Relaxed crystal structures

TaSn (P213), relaxed in r2SCAN:
{"group": "P2_13", "cell": {"a": 5.419}, "sites": [["Ta", "4a", 0.1104, 0.1104, 0.1104], ["Sn", "4a", 0.4034, 0.4034, 0.4034]]}

RhSi (P213), relaxed in r2SCAN:
{"group": "P2_13", "cell": {"a": 4.682}, "sites": [["Rh", "4a", 0.0974, 0.0974, 0.0974], ["Si", "4a", 0.408, 0.408, 0.408]]}

ReSi (P213), relaxed in r2SCAN:
{"group": "P2_13", "cell": {"a": 4.768}, "sites": [["Re", "4a", 0.1157, 0.1157, 0.1157], ["Si", "4a", 0.4055, 0.4055, 0.4055]]}

PtAl (P213), relaxed in r2SCAN:
{"group": "P2_13", "cell": {"a": 4.879}, "sites": [["Pt", "4a", 0.0951, 0.0951, 0.0951], ["Al", "4a", 0.4059, 0.4059, 0.4059]]}

ReSi (P213), relaxed in PBEsol:
{"group": "P2_13", "cell": {"a": 4.758}, "sites": [["Re", "4a", 0.1147, 0.1147, 0.1147], ["Si", "4a", 0.4052, 0.4052, 0.4052]]}

RhGe (P213), relaxed in r2SCAN:
{"group": "P2_13", "cell": {"a": 4.906}, "sites": [["Rh", "4a", 0.1172, 0.1172, 0.1172], ["Ge", "4a", 0.8337, 0.8337, 0.8337]]}

NiSi (P213), relaxed in r2SCAN:
{"group": "P2_13", "cell": {"a": 4.464}, "sites": [["Ni", "4a", 0.1013, 0.1013, 0.1013], ["Si", "4a", 0.4031, 0.4031, 0.4031]]}

PdHg (P213), relaxed in r2SCAN:
{"group": "P2_13", "cell": {"a": 5.252}, "sites": [["Pd", "4a", 0.3474, 0.3474, 0.3474], ["Hg", "4a", 0.6566, 0.6566, 0.6566]]}

CoSi (P213), relaxed in r2SCAN:
{"group": "P2_13", "cell": {"a": 4.383}, "sites": [["Co", "4a", 0.1043, 0.1043, 0.1043], ["Si", "4a", 0.4064, 0.4064, 0.4064]]}

HfSn (P213), relaxed in r2SCAN:
{"group": "P2_13", "cell": {"a": 5.643}, "sites": [["Hf", "4a", 0.107, 0.107, 0.107], ["Sn", "4a", 0.4066, 0.4066, 0.4066]]}

HfSb (P213), relaxed in r2SCAN:
{"group": "P2_13", "cell": {"a": 5.611}, "sites": [["Hf", "4a", 0.1061, 0.1061, 0.1061], ["Sb", "4a", 0.4068, 0.4068, 0.4068]]}

ZrSb (P213), relaxed in r2SCAN:
{"group": "P2_13", "cell": {"a": 5.674}, "sites": [["Zr", "4a", 0.1064, 0.1064, 0.1064], ["Sb", "4a", 0.4073, 0.4073, 0.4073]]}

RhSn (P213), relaxed in r2SCAN:
{"group": "P2_13", "cell": {"a": 5.154}, "sites": [["Rh", "4a", 0.1053, 0.1053, 0.1053], ["Sn", "4a", 0.4101, 0.4101, 0.4101]]}

CoGe (P213), no spin, relaxed in r2SCAN:
{"group": "P2_13", "cell": {"a": 4.58}, "sites": [["Co", "4a", 0.1138, 0.1138, 0.1138], ["Ge", "4a", 0.4103, 0.4103, 0.4103]]}
